Relaxed point defects in CdLi4Ge2Te3S4 (C2)

Each is one defect in a periodic cell, named by the atoms that it adds and removes. Nearby atoms may have rearranged, and its site needn't be the most stable one. Unless it was free, the lattice is the bulk crystal's, which may come from another functional.

Cd in place of one Te atom (Cd5Ge8Li16S16Te11, charge +3, atomic moments summing to 0.6 μB), loosely relaxed in r2SCAN+rVV10:
56
Lattice="1.0772 5.9571 -8.959 1.0772 -5.9571 -8.959 -12.7351 0 -0.1263" pbc="T T T"
Li -2.002 0.239 -16.146
Ge -5.573 -0.15 -15.444
S -0.936 1.908 -14.761
S -7.354 -1.196 -14.692
Li -9.05 0.448 -14.22
Te -4.762 1.479 -13.564
Te -11.052 -1.458 -13.5
Li -0.424 0.438 -12.933
Li -6.813 -2.615 -12.85
Li -6.723 3.362 -12.833
S -2.138 -1.193 -12.462
S -8.532 1.852 -12.3
Ge -3.94 -0.174 -11.728
Ge -10.28 -3.061 -11.566
S 0.644 1.885 -11.156
Ge -10.104 2.746 -11.161
S -5.674 -1.397 -11.1
S -5.654 4.544 -11.063
Li -1.266 -2.723 -10.874
S 0.645 -4.194 -10.809
Li -7.446 0.203 -10.825
Li -1.214 3.326 -10.643
Te -3.049 -4.553 -9.751
Te -9.465 -1.389 -9.799
Te -3.093 1.442 -9.85
Te -9.424 4.618 -9.669
Cd 0.982 0.134 -9.277
Cd -5.225 -2.888 -9.059
Cd -5.346 3.118 -8.983
Cd 1.018 -5.706 -8.761
Te -1.455 -1.141 -8.67
Te -7.43 -4.513 -8.352
Te -7.458 1.413 -8.305
Te -1.133 4.478 -8.149
Li -9.283 -2.73 -7.4
Li -3.348 0.466 -7.181
Li -9.291 3.146 -7.248
S -11.282 1.509 -7.056
S -4.856 -1.36 -7.019
S -4.849 4.594 -6.986
S -11.209 -4.097 -6.948
Ge -6.654 -0.191 -6.451
Ge -0.185 2.972 -6.326
Cd -0.31 -0.33 -6.151
Ge -0.197 -2.907 -6.114
S -8.425 -1.28 -5.736
S -1.866 1.656 -5.559
Li -9.854 0.553 -5.293
Li -3.819 -2.598 -5.237
Li -3.87 3.285 -5.22
Te -5.843 1.419 -4.545
S -3.204 -1.26 -3.388
Li -1.753 0.597 -3.386
S -9.621 1.76 -3.311
Ge -4.972 -0.165 -2.642
Li -8.475 0.223 -1.878

Cd in place of one Te atom (Cd5Ge8Li16S16Te11, charge -3, atomic moments summing to 0.4 μB), loosely relaxed in r2SCAN+rVV10:
56
Lattice="1.0772 5.9571 -8.959 1.0772 -5.9571 -8.959 -12.7351 0 -0.1263" pbc="T T T"
Li -1.908 0.225 -16.454
S -3.768 -1.258 -16.004
Ge -5.515 -0.007 -15.43
S -0.947 1.602 -14.852
S -7.245 -1.141 -14.662
Li -9.017 0.479 -14.296
Te 1.603 -1.36 -13.492
Te -4.703 1.621 -13.523
Li -6.707 -2.595 -12.821
Li -0.515 0.468 -12.818
Li -6.914 3.372 -12.797
S -2.258 -1.15 -12.31
S -8.533 1.719 -12.331
Ge -10.352 2.95 -11.784
Ge -10.333 -2.933 -11.671
Ge -3.992 0.004 -11.591
S 0.615 -4.123 -10.989
S -5.742 -1.252 -11.013
S 0.677 1.507 -10.996
Li -7.615 0.253 -10.758
Li -1.005 3.15 -10.838
Li -1.349 -2.696 -10.704
Te -3.144 -4.623 -9.965
Te -9.508 -1.431 -9.768
Te -3.193 1.672 -9.792
Te -9.579 4.353 -9.63
Cd -11.598 -5.752 -9.166
Cd -5.501 3.242 -9.103
Cd -5.081 -2.834 -9.028
Cd 0.948 0.147 -8.912
Te -1.046 4.491 -8.393
Te -7.404 -4.341 -8.297
Te -1.167 -1.539 -8.317
Te -7.52 1.48 -8.277
Li -9.385 -2.734 -7.317
Li -2.949 0.27 -7.331
S -11.158 -4.301 -7.15
Li -9.36 3.214 -7.194
S -4.809 -1.272 -6.969
S -11.243 1.678 -7.006
Ge -0.259 2.992 -6.464
Ge -6.632 -0.065 -6.424
Ge -0.212 -3.041 -6.285
S -8.45 -1.172 -5.753
S -2.103 1.959 -5.826
Li -3.417 -2.526 -5.23
Li -10.232 0.403 -5.183
Li -3.908 3.432 -5.233
Te -5.813 1.44 -4.504
Cd 0.211 -1.273 -4.36
Li -1.722 0.908 -3.786
S -2.219 -1.275 -3.622
S -9.65 1.873 -3.384
Ge -5.067 -0.609 -2.786
S -7.223 -1.236 -2.04
Li -8.98 0.264 -1.702

Cd in place of one Li atom (Cd5Ge8Li15S16Te12, charge +1), loosely relaxed in r2SCAN+rVV10:
56
Lattice="1.0772 5.9571 -8.959 1.0772 -5.9571 -8.959 -12.7351 0 -0.1263" pbc="T T T"
Li -1.899 0.245 -16.213
S -3.728 -1.309 -15.925
Ge -5.503 -0.107 -15.355
S -7.306 -1.182 -14.716
S -0.922 1.788 -14.662
Li -9.066 0.363 -14.196
Te -4.743 1.539 -13.484
Te 1.587 -1.445 -13.442
Li -6.825 -2.57 -12.833
Li -0.472 0.406 -12.769
Li -6.813 3.325 -12.784
S -8.591 1.777 -12.352
S -2.206 -1.189 -12.288
Ge -10.368 -3.07 -11.683
Ge -3.957 -0.076 -11.573
Ge -10.348 2.901 -11.648
S -5.754 -1.296 -11.065
S 0.599 -4.274 -10.974
S 0.57 1.72 -11.018
Li -7.524 0.298 -10.798
Li -1.247 -2.738 -10.742
Li -1.273 3.238 -10.719
Te -9.566 -1.34 -9.905
Te -9.493 4.457 -9.786
Te -3.105 -4.483 -9.736
Te -3.138 1.493 -9.711
Cd 1.077 -5.809 -8.977
Cd -5.183 -2.75 -9.047
Cd 0.974 0.279 -8.953
Cd -5.289 3.158 -9.004
Te -7.288 -4.563 -8.405
Te -1.092 -1.478 -8.268
Te -7.465 1.491 -8.306
Te -1.094 4.479 -8.248
Cd -9.236 -2.745 -7.481
Li -9.35 3.226 -7.309
Li -2.979 0.238 -7.244
S -11.207 -4.303 -7.026
S -4.823 -1.305 -6.97
S -11.195 1.701 -7.043
Ge -6.587 -0.062 -6.458
Ge -0.261 -3.019 -6.384
Ge -0.268 2.895 -6.395
S -8.373 -1.179 -5.687
S -2.022 1.777 -5.686
Li -10.159 0.425 -5.272
Li -3.748 -2.592 -5.211
Li -3.764 3.359 -5.196
Te -12.193 -1.424 -4.597
Te -5.851 1.518 -4.523
Li -1.549 0.4 -3.796
S -9.652 1.809 -3.386
S -3.291 -1.201 -3.339
Ge -5.048 -0.098 -2.62
S -6.839 -1.314 -2.086
Li -8.721 0.176 -1.922

Cd in place of one Ge atom (Cd5Ge7Li16S16Te12, charge -2), relaxed in r2SCAN+rVV10:
56
Lattice="1.0772 5.9571 -8.959 1.0772 -5.9571 -8.959 -12.7351 0 -0.1263" pbc="T T T"
Li -1.879 0.174 -16.227
S -3.751 -1.307 -15.989
Ge -5.523 -0.079 -15.418
S -7.238 -1.258 -14.699
S -1.278 1.622 -14.583
Li -8.971 0.344 -14.221
Te -4.863 1.539 -13.469
Te 1.608 -1.414 -13.433
Li -6.792 -2.562 -12.759
Li -0.569 0.404 -12.783
Li -6.89 3.409 -12.845
S -2.301 -1.237 -12.297
S -8.559 1.785 -12.339
Ge -10.33 2.955 -11.702
Ge -10.35 -3.039 -11.638
Ge -4.003 -0.064 -11.574
S 0.613 -4.261 -10.965
S -5.777 -1.281 -10.969
S 0.64 1.689 -11.038
Li -7.638 0.25 -10.772
Li -1.196 3.22 -10.825
Li -1.217 -2.681 -10.732
Te -9.515 -1.456 -9.776
Te -3.181 1.613 -9.781
Te -3.061 -4.465 -9.728
Te -9.437 4.4 -9.746
Cd -11.528 -5.755 -9.051
Cd -5.365 3.226 -9.096
Cd -5.16 -2.773 -8.952
Cd 0.974 0.189 -8.98
Te -1.141 -1.444 -8.387
Te -7.355 -4.415 -8.317
Te -7.469 1.52 -8.314
Te -1.021 4.45 -8.3
Li -2.872 0.283 -7.354
Li -9.358 -2.776 -7.332
Li -9.364 3.212 -7.287
S -10.922 -4.466 -7.055
S -4.759 -1.206 -6.965
S -11.177 1.666 -7.031
Ge -6.595 -0.053 -6.465
Cd -0.305 -3.259 -6.432
Ge -0.223 2.901 -6.396
S -8.368 -1.17 -5.79
S -1.995 1.794 -5.686
Li -3.755 3.385 -5.267
Li -3.812 -2.619 -5.203
Li -10.153 0.378 -5.208
Te -12.148 -1.386 -4.577
Te -5.83 1.589 -4.552
Li -1.443 0.374 -3.802
S -3.29 -1.158 -3.364
S -9.632 1.827 -3.368
Ge -5.035 -0.039 -2.641
S -6.878 -1.217 -2.156
Li -8.75 0.264 -1.787

Cd in place of one Ge atom (Cd5Ge7Li16S16Te12, charge -1, atomic moments summing to 0.6 μB), loosely relaxed in r2SCAN+rVV10:
56
Lattice="1.0772 5.9571 -8.959 1.0772 -5.9571 -8.959 -12.7351 0 -0.1263" pbc="T T T"
Li -1.895 0.119 -16.271
S -3.738 -1.347 -15.939
Ge -5.515 -0.111 -15.401
S -7.255 -1.261 -14.709
S -1.357 1.71 -14.73
Li -8.979 0.378 -14.304
Te -11.102 -1.412 -13.568
Te -4.857 1.5 -13.433
Li -0.577 0.449 -12.917
Li -6.811 -2.58 -12.776
Li -6.873 3.405 -12.821
S -8.57 1.79 -12.402
S -2.248 -1.223 -12.315
Ge -10.329 2.961 -11.758
Ge -10.35 -3.015 -11.623
Ge -3.99 -0.122 -11.581
S 0.63 1.693 -11.131
S -5.769 -1.318 -10.983
S 0.597 -4.207 -10.939
Li -7.635 0.247 -10.826
Li -1.183 3.208 -10.781
Li -1.244 -2.669 -10.706
Te -9.517 -1.432 -9.773
Te -9.453 4.404 -9.809
Te -3.071 -4.488 -9.714
Te -3.094 1.453 -9.724
Cd -11.527 -5.777 -9.09
Cd -5.197 -2.815 -8.953
Cd 1.055 0.283 -9.037
Cd -5.301 3.159 -9.026
Te -1.217 -1.203 -8.434
Te -7.378 -4.474 -8.31
Te -7.451 1.493 -8.332
Te -1.01 4.441 -8.296
Li -9.315 -2.756 -7.333
Li -9.344 3.223 -7.339
S -10.959 -4.386 -7.142
Li -3.003 0.298 -7.089
S -11.157 1.683 -7.044
S -4.816 -1.257 -6.945
Ge -6.624 -0.064 -6.452
Cd -0.308 -3.247 -6.369
Ge -0.199 2.917 -6.389
S -8.387 -1.17 -5.756
S -1.962 1.83 -5.621
Li -3.895 -2.594 -5.153
Li -10.138 0.416 -5.216
Li -3.757 3.357 -5.222
Te -12.154 -1.321 -4.581
Te -5.83 1.546 -4.527
Li -1.45 0.403 -3.746
S -3.258 -1.178 -3.341
S -9.647 1.824 -3.337
Ge -5.006 -0.063 -2.621
S -6.801 -1.299 -2.104
Li -8.699 0.22 -1.811

Ge in place of one S atom (Cd4Ge9Li16S15Te12, charge -2), loosely relaxed in r2SCAN+rVV10:
56
Lattice="1.0772 5.9571 -8.959 1.0772 -5.9571 -8.959 -12.7351 0 -0.1263" pbc="T T T"
Li -1.708 0.228 -16.274
S -3.579 -1.258 -15.968
Ge -10.162 1.191 -15.876
Ge -5.41 -0.117 -15.435
S -7.094 -1.341 -14.735
S -1.213 1.86 -14.589
Te -10.942 -0.758 -14.186
Li -8.447 0.436 -14.039
Te -4.802 1.507 -13.472
Li -0.496 0.371 -12.873
Li -6.887 -2.688 -12.753
Li -6.815 3.444 -12.769
S -2.235 -1.226 -12.25
S -8.436 1.789 -12.153
Ge -10.536 -3.001 -11.92
Ge -10.317 2.84 -11.642
Ge -4.013 -0.112 -11.549
Li -1.163 3.097 -11.059
S 0.464 -4.358 -11.018
S -5.84 -1.301 -11.038
S 0.676 1.53 -11.026
Li -1.209 -2.725 -10.64
Li -7.788 0.082 -10.572
Te -3.089 1.527 -9.793
Te -9.594 4.451 -9.796
Te -3.164 -4.379 -9.688
Te -9.606 -1.705 -9.647
Cd 0.91 -5.788 -9.057
Cd -5.34 -2.742 -8.976
Cd -11.594 0.101 -9.01
Cd -5.227 3.197 -9.024
Te -1.211 4.285 -8.584
Te -7.427 -4.48 -8.272
Te -7.426 1.57 -8.309
Te -1.123 -1.463 -8.158
Li -9.37 3.26 -7.345
Li -9.306 -2.831 -7.157
Li -2.878 0.389 -7.212
S -11.186 1.744 -7.056
S -4.8 -1.151 -7.019
Ge -0.194 3.105 -6.538
Ge -0.354 -3.258 -6.377
Ge -6.619 0 -6.438
S -8.354 -1.155 -5.723
S -1.889 1.956 -5.656
Li -3.942 -2.483 -5.225
Li -10.17 0.426 -5.237
Li -3.723 3.394 -5.204
Te 0.512 -1.553 -4.477
Te -5.819 1.602 -4.517
Li -1.506 0.41 -3.844
S -3.335 -1.124 -3.375
S -9.683 1.729 -3.35
Ge -5.056 0.001 -2.592
S -6.848 -1.222 -2.06
Li -8.797 0.231 -1.804

Ge in place of one S atom (Cd4Ge9Li16S15Te12, charge -1, atomic moments summing to 0.6 μB), loosely relaxed in r2SCAN+rVV10:
56
Lattice="1.0772 5.9571 -8.959 1.0772 -5.9571 -8.959 -12.7351 0 -0.1263" pbc="T T T"
Li -1.732 0.224 -16.268
S -3.595 -1.264 -15.978
Ge -10.162 1.105 -15.799
Ge -5.42 -0.123 -15.438
S -7.111 -1.349 -14.751
S -1.211 1.842 -14.584
Te -11.017 -0.935 -14.089
Li -8.451 0.408 -14.002
Te -4.812 1.497 -13.481
Li -0.528 0.359 -12.866
Li -6.83 -2.653 -12.779
Li -6.814 3.448 -12.781
S -2.251 -1.234 -12.27
S -8.439 1.797 -12.151
Ge -10.406 -2.966 -11.71
Ge -4.021 -0.117 -11.563
Ge -10.316 2.855 -11.646
S 0.519 -4.216 -11.051
S 0.679 1.53 -11.055
Li -1.182 3.076 -11.074
S -5.834 -1.317 -11.031
Li -1.255 -2.674 -10.638
Li -7.719 0.124 -10.589
Te -3.087 1.502 -9.799
Te -9.595 4.497 -9.827
Te -3.15 -4.383 -9.692
Te -9.572 -1.63 -9.59
Cd 0.914 -5.757 -9.051
Cd -5.316 -2.754 -8.966
Cd -5.224 3.193 -9.04
Cd 1.06 0.134 -8.91
Te -1.206 4.31 -8.602
Te -7.429 -4.487 -8.284
Te -7.426 1.57 -8.313
Te -1.101 -1.504 -8.143
Li -9.368 3.274 -7.393
Li -2.907 0.346 -7.231
Li -9.275 -2.882 -7.065
S -11.19 1.75 -7.1
S -4.821 -1.174 -6.998
Ge -0.235 3.053 -6.595
Ge -6.625 0.005 -6.435
Ge -0.348 -3.287 -6.347
S -8.386 -1.12 -5.718
S -1.913 1.921 -5.694
Li -10.226 0.427 -5.275
Li -3.931 -2.485 -5.202
Li -3.733 3.386 -5.223
Te 0.506 -1.554 -4.485
Te -5.817 1.594 -4.516
Li -1.473 0.438 -3.855
S -3.298 -1.102 -3.374
S -9.704 1.802 -3.403
Ge -5.038 -0.001 -2.597
S -6.834 -1.221 -2.076
Li -8.766 0.258 -1.834

Ge in place of one Te atom (Cd4Ge9Li16S16Te11, charge -2), loosely relaxed in r2SCAN+rVV10:
56
Lattice="1.0772 5.9571 -8.959 1.0772 -5.9571 -8.959 -12.7351 0 -0.1263" pbc="T T T"
Li -1.805 0.41 -16.216
S -3.668 -1.218 -16.075
Ge -5.481 -0.055 -15.499
S -7.263 -1.181 -14.821
S -0.848 1.711 -14.49
Li -9.034 0.38 -14.28
Te -11.078 -1.513 -13.625
Te -4.757 1.558 -13.555
Li -6.771 -2.584 -12.913
Li -6.906 3.328 -12.895
Li -0.371 0.347 -12.704
S -2.237 -1.159 -12.409
S -8.607 1.718 -12.341
Ge -10.262 -3.102 -11.685
Ge -3.972 -0.051 -11.627
Ge -10.371 2.849 -11.633
S -5.8 4.501 -11.177
S -5.768 -1.275 -11.093
S 0.639 -4.246 -11.029
S 0.607 1.618 -10.922
Li -0.883 -2.362 -10.837
Li -1.244 3.168 -10.793
Li -7.614 0.245 -10.745
Te -9.521 -1.485 -9.837
Te -9.539 4.46 -9.775
Te -3.157 1.464 -9.724
Te -2.562 -3.636 -9.264
Cd -5.364 3.172 -9.104
Cd 1.062 -5.74 -8.957
Cd -5.149 -2.651 -8.988
Cd 0.677 -0.235 -9.037
Te -7.314 -4.413 -8.433
Te -7.468 1.484 -8.277
Te -1.11 4.473 -8.301
Ge -1.401 -1.521 -8.029
Li -9.314 -2.786 -7.399
Li -9.439 3.133 -7.341
Li -3.078 0.26 -7.202
S -11.323 1.532 -7.173
S -11.169 -4.3 -7.049
S -4.882 -1.24 -6.87
Ge -0.304 -3.046 -6.479
Ge -0.289 2.836 -6.462
Ge -6.661 -0.027 -6.337
S -8.461 -1.193 -5.79
S -2.07 1.806 -5.681
Li -10.225 0.359 -5.315
Li -3.882 3.366 -5.29
Li -3.629 -2.543 -5.176
Te 0.53 -1.498 -4.461
Te -5.849 1.521 -4.436
Li -1.559 0.349 -3.802
S -9.592 1.741 -3.457
S -3.282 -1.185 -3.262
Ge -4.984 -0.026 -2.245
Li -8.634 0.122 -1.891

Ge in place of one Te atom (Cd4Ge9Li16S16Te11, charge -1, atomic moments summing to 0.5 μB), loosely relaxed in r2SCAN+rVV10:
56
Lattice="1.0772 5.9571 -8.959 1.0772 -5.9571 -8.959 -12.7351 0 -0.1263" pbc="T T T"
Li -1.823 0.387 -16.182
S -3.681 -1.207 -16.056
Ge -5.501 -0.052 -15.495
S -7.278 -1.179 -14.816
S -0.895 1.75 -14.487
Li -9.032 0.382 -14.243
Te -11.105 -1.515 -13.603
Te -4.797 1.565 -13.547
Li -6.79 -2.572 -12.911
Li -6.889 3.368 -12.841
Li -0.404 0.353 -12.713
S -2.274 -1.145 -12.448
S -8.596 1.737 -12.321
Ge -10.293 -3.108 -11.671
Ge -4.011 -0.051 -11.639
Ge -10.362 2.864 -11.63
Li -1.01 -2.567 -11.061
S -5.801 -1.273 -11.089
S 0.641 -4.306 -11.018
S 0.585 1.652 -10.952
Li -1.247 3.204 -10.772
Li -7.66 0.229 -10.725
Te -9.595 -1.487 -9.791
Te -3.141 1.463 -9.752
Te -9.506 4.452 -9.783
Te -2.694 -3.746 -9.347
Cd -11.646 -5.774 -9.052
Cd -5.34 3.185 -9.085
Cd -5.241 -2.621 -8.972
Cd 0.737 -0.053 -8.996
Te -7.353 -4.418 -8.419
Te -7.434 1.476 -8.277
Te -1.117 4.473 -8.282
Ge -1.226 -1.715 -8.246
Li -9.316 -2.785 -7.348
Li -3.039 0.253 -7.298
Li -9.393 3.139 -7.344
S -11.29 1.567 -7.143
S -11.186 -4.305 -7.02
S -4.827 -1.249 -6.859
Ge -0.298 -3.065 -6.423
Ge -0.287 2.844 -6.45
Ge -6.612 -0.018 -6.329
S -8.405 -1.189 -5.769
S -2.049 1.747 -5.71
Li -10.167 0.373 -5.306
Li -3.86 3.342 -5.32
Li -3.704 -2.557 -5.099
Te -12.173 -1.484 -4.603
Te -5.833 1.558 -4.427
Li -1.508 0.335 -3.823
S -9.601 1.767 -3.432
S -3.258 -1.14 -3.243
Ge -4.953 0.029 -2.274
S -6.82 -1.382 -2.174
Li -8.625 0.156 -1.886

Ge in place of one Li atom (Cd4Ge9Li15S16Te12, charge +3), relaxed in r2SCAN+rVV10:
56
Lattice="1.0772 5.9571 -8.959 1.0772 -5.9571 -8.959 -12.7351 0 -0.1263" pbc="T T T"
Li -1.894 0.301 -16.205
S -3.787 -1.22 -15.99
Ge -5.523 -0.069 -15.275
S -7.344 -1.112 -14.713
S -0.664 1.74 -14.694
Li -9.086 0.404 -14.195
Te -4.692 1.629 -13.497
Te 1.589 -1.408 -13.358
Li -6.836 -2.544 -12.874
Li -6.886 3.22 -12.796
Li -0.465 0.427 -12.698
S -2.223 -1.162 -12.316
S -8.654 1.689 -12.285
Ge -10.37 -3.142 -11.693
Ge -3.948 -0.034 -11.587
Ge -10.36 2.884 -11.589
S -5.759 -1.261 -11.137
S 0.603 -4.297 -10.926
S 0.549 1.736 -10.95
Li -1.269 -2.745 -10.79
Li -7.466 0.33 -10.735
Li -1.297 3.268 -10.634
Te -3.127 -4.555 -9.811
Te -9.606 -1.367 -9.806
Te -3.16 1.491 -9.66
Te -9.44 4.402 -9.719
Cd -5.07 -2.681 -9.184
Cd -11.594 -5.855 -9.101
Cd -5.332 3.151 -9.011
Cd 0.882 0.392 -8.855
Te -7.283 -4.464 -8.409
Te -1.103 -1.464 -8.285
Te -7.527 1.501 -8.286
Te -1.05 4.539 -8.164
Ge -9.143 -2.802 -7.674
Li -2.987 0.255 -7.181
Li -9.397 3.23 -7.216
S -10.941 -4.095 -7.099
S -4.784 -1.39 -7.024
S -11.226 1.717 -6.942
Ge -6.563 -0.168 -6.607
Ge -0.162 -2.856 -6.364
Ge -0.301 2.918 -6.307
S -8.455 -1.444 -5.97
S -2.078 1.828 -5.631
Li -3.58 -2.666 -5.271
Li -10.137 0.382 -5.278
Li -3.871 3.397 -5.221
Te -5.987 1.372 -4.593
Te -12.155 -1.36 -4.5
Li -1.621 0.403 -3.761
S -3.312 -1.275 -3.359
S -9.622 1.803 -3.385
Ge -5.095 -0.199 -2.681
S -6.918 -1.354 -2.109
Li -8.776 0.144 -1.942

Ge in place of one Li atom (Cd4Ge9Li15S16Te12, charge +1), loosely relaxed in r2SCAN+rVV10:
56
Lattice="1.0772 5.9571 -8.959 1.0772 -5.9571 -8.959 -12.7351 0 -0.1263" pbc="T T T"
Li -1.906 0.255 -16.199
S -3.792 -1.209 -15.955
Ge -5.575 -0.04 -15.342
S -7.336 -1.182 -14.72
S -1.008 1.801 -14.63
Li -9.099 0.322 -14.195
Te -4.763 1.571 -13.46
Te 1.593 -1.473 -13.404
Li -6.826 -2.586 -12.844
Li -0.481 0.392 -12.774
Li -6.803 3.41 -12.789
S -8.535 1.752 -12.388
S -2.214 -1.184 -12.284
Ge -10.371 -3.121 -11.66
Ge -10.307 2.861 -11.695
Ge -3.974 -0.08 -11.57
S -5.779 -1.295 -11.068
S 0.568 -4.316 -11.027
S 0.635 1.655 -11.028
Li -1.276 -2.773 -10.77
Li -7.53 0.294 -10.763
Li -1.231 3.173 -10.769
Te -9.512 -1.489 -9.779
Te -9.525 4.442 -9.823
Te -3.149 -4.436 -9.672
Te -3.128 1.509 -9.738
Cd -5.236 -2.677 -8.995
Cd -5.272 3.228 -9.041
Cd 1.046 0.235 -8.939
Te -7.465 -4.372 -8.299
Te -1.037 -1.535 -8.298
Te -7.411 1.541 -8.31
Te -1.184 4.382 -8.254
Li -2.853 0.257 -7.29
Li -9.337 3.231 -7.341
Ge -9.477 -2.745 -7.223
S -11.406 -4.625 -7.085
S -4.709 -1.221 -6.972
S -11.172 1.7 -7.041
Ge -0.289 -3.159 -6.438
Ge -6.439 0.064 -6.445
Ge -0.254 2.879 -6.387
S -8.197 -1.08 -5.739
S -2.006 1.773 -5.665
Li -10.081 0.411 -5.307
Li -3.703 3.446 -5.26
Li -3.771 -2.526 -5.173
Te -12.128 -1.531 -4.7
Te -5.741 1.645 -4.495
Li -1.484 0.327 -3.862
S -9.658 1.775 -3.393
S -3.278 -1.168 -3.28
Ge -5.031 -0.025 -2.6
S -6.853 -1.205 -2.085
Li -8.753 0.245 -1.832
Cd -0.139 -0.004 -0.163

Ge in place of one Li atom (Cd4Ge9Li15S16Te12, charge +2, atomic moments summing to 0.7 μB), loosely relaxed in r2SCAN+rVV10:
56
Lattice="1.0772 5.9571 -8.959 1.0772 -5.9571 -8.959 -12.7351 0 -0.1263" pbc="T T T"
Li -1.909 0.275 -16.195
S -3.779 -1.236 -15.961
Ge -5.539 -0.058 -15.327
S -7.34 -1.135 -14.723
S -0.869 1.773 -14.645
Li -9.095 0.366 -14.173
Te -4.733 1.59 -13.486
Te 1.586 -1.444 -13.402
Li -6.83 -2.552 -12.867
Li -6.845 3.31 -12.794
Li -0.466 0.409 -12.731
S -2.212 -1.175 -12.303
S -8.597 1.728 -12.32
Ge -10.366 -3.123 -11.695
Ge -3.95 -0.052 -11.581
Ge -10.342 2.875 -11.627
S -5.76 -1.273 -11.11
S 0.596 -4.302 -10.979
S 0.58 1.701 -10.979
Li -1.259 -2.755 -10.779
Li -7.483 0.324 -10.742
Li -1.27 3.234 -10.696
Te -9.544 -1.426 -9.822
Te -9.483 4.427 -9.762
Te -3.119 -4.495 -9.74
Te -3.142 1.503 -9.701
Cd -5.127 -2.672 -9.098
Cd 1.052 -5.885 -9.024
Cd -5.303 3.182 -9.026
Cd 0.961 0.291 -8.9
Te -7.336 -4.441 -8.403
Te -1.091 -1.503 -8.28
Te -7.482 1.519 -8.288
Te -1.115 4.478 -8.205
Ge -9.262 -2.797 -7.493
Li -9.378 3.229 -7.268
Li -2.932 0.257 -7.236
S -11.186 -4.345 -7.07
S -4.759 -1.298 -6.994
S -11.203 1.697 -6.995
Ge -6.517 -0.053 -6.506
Ge -0.241 -3.01 -6.387
Ge -0.278 2.893 -6.356
S -8.326 -1.251 -5.825
S -2.042 1.796 -5.653
Li -10.128 0.38 -5.287
Li -3.697 -2.591 -5.228
Li -3.787 3.407 -5.23
Te -12.163 -1.448 -4.588
Te -5.858 1.517 -4.538
Li -1.557 0.371 -3.803
S -9.634 1.795 -3.403
S -3.301 -1.22 -3.328
Ge -5.059 -0.107 -2.634
S -6.878 -1.287 -2.102
Li -8.771 0.169 -1.926

Ge in place of one Cd atom (Cd3Ge9Li16S16Te12, charge +2), loosely relaxed in r2SCAN+rVV10:
56
Lattice="1.0772 5.9571 -8.959 1.0772 -5.9571 -8.959 -12.7351 0 -0.1263" pbc="T T T"
Li -1.993 0.274 -16.26
S -3.745 -1.326 -15.929
Ge -5.517 -0.085 -15.387
S -7.303 -1.168 -14.678
S -0.945 1.743 -14.697
Li -9.032 0.402 -14.169
Te -4.748 1.533 -13.48
Te -11.132 -1.479 -13.405
Li -6.805 3.409 -12.867
Li -6.807 -2.584 -12.817
Li -0.493 0.429 -12.745
S -2.191 -1.179 -12.265
S -8.626 1.913 -12.269
Ge -10.463 2.965 -11.696
Ge -3.955 -0.067 -11.566
Ge -10.249 -3.087 -11.512
S -5.746 -1.284 -11.059
S 0.535 1.745 -10.974
S 0.626 -4.406 -10.783
Li -7.565 0.266 -10.849
Li -1.338 3.242 -10.76
Li -1.298 -2.752 -10.713
Te -3.161 -4.469 -9.749
Te -9.463 -1.428 -9.737
Te -3.12 1.495 -9.67
Te -9.649 4.645 -9.747
Ge -11.656 -5.731 -9.086
Cd -5.287 -2.76 -9.019
Cd 1.076 0.232 -8.952
Cd -5.285 3.161 -9.019
Te -7.455 1.493 -8.375
Te -7.42 -4.468 -8.294
Te -1.125 -1.43 -8.302
Te -0.934 4.65 -8.307
S -11.207 -4.395 -7.262
Li -9.282 -2.748 -7.331
Li -9.24 3.242 -7.292
Li -3.016 0.274 -7.196
S -11.115 1.75 -7.066
S -4.829 -1.28 -6.984
Ge -0.331 -3.092 -6.527
Ge -6.622 -0.068 -6.476
Ge -0.121 2.971 -6.352
S -8.391 -1.175 -5.777
S -1.958 1.919 -5.773
Li -10.086 0.435 -5.299
Li -3.775 -2.587 -5.231
Li -3.778 3.407 -5.177
Te 0.556 -1.483 -4.638
Te -5.837 1.534 -4.556
Li -1.547 0.396 -3.888
S -3.282 -1.168 -3.371
S -9.637 1.746 -3.344
Ge -5.062 -0.082 -2.654
S -6.832 -1.329 -2.112
Li -8.585 0.273 -1.786

Ge in place of one Cd atom (Cd3Ge9Li16S16Te12, charge +1, atomic moments summing to 0.7 μB), loosely relaxed in r2SCAN+rVV10:
56
Lattice="1.0772 5.9571 -8.959 1.0772 -5.9571 -8.959 -12.7351 0 -0.1263" pbc="T T T"
Li -1.932 0.266 -16.236
S -3.734 -1.297 -15.931
Ge -5.524 -0.079 -15.4
S -7.298 -1.184 -14.703
S -0.951 1.786 -14.666
Li -9.037 0.398 -14.242
Te -11.124 -1.436 -13.502
Te -4.752 1.535 -13.486
Li -6.82 3.397 -12.856
Li -6.806 -2.576 -12.823
Li -0.478 0.423 -12.76
S -8.592 1.824 -12.352
S -2.196 -1.177 -12.269
Ge -10.383 2.909 -11.684
Ge -10.289 -3.049 -11.599
Ge -3.96 -0.065 -11.569
S -5.752 -1.283 -11.055
S 0.575 1.712 -10.991
S 0.624 -4.304 -10.901
Li -7.585 0.257 -10.829
Li -1.274 -2.73 -10.708
Li -1.283 3.231 -10.748
Te -9.481 -1.443 -9.772
Te -9.564 4.535 -9.796
Te -3.145 -4.464 -9.738
Te -3.124 1.505 -9.694
Ge -11.64 -5.7 -9.084
Cd -5.288 -2.772 -9.018
Cd 1.077 0.219 -8.952
Cd -5.284 3.181 -9.018
Te -7.452 1.502 -8.354
Te -7.441 -4.463 -8.304
Te -1.111 -1.439 -8.267
Te -1.005 4.548 -8.273
Li -9.311 -2.727 -7.331
Li -9.291 3.235 -7.315
Li -2.997 0.273 -7.213
S -11.214 -4.286 -7.132
S -11.151 1.724 -7.054
S -4.825 -1.275 -6.989
Ge -6.62 -0.064 -6.473
Ge -0.298 -3.043 -6.434
Ge -0.19 2.929 -6.366
S -8.388 -1.173 -5.773
S -1.983 1.846 -5.698
Li -10.106 0.426 -5.287
Li -3.783 -2.576 -5.223
Li -3.766 3.398 -5.187
Te -12.189 -1.441 -4.652
Te -5.835 1.537 -4.549
Li -1.542 0.399 -3.814
S -9.639 1.781 -3.373
S -3.285 -1.18 -3.349
Ge -5.055 -0.077 -2.641
S -6.841 -1.303 -2.11
Li -8.641 0.265 -1.811
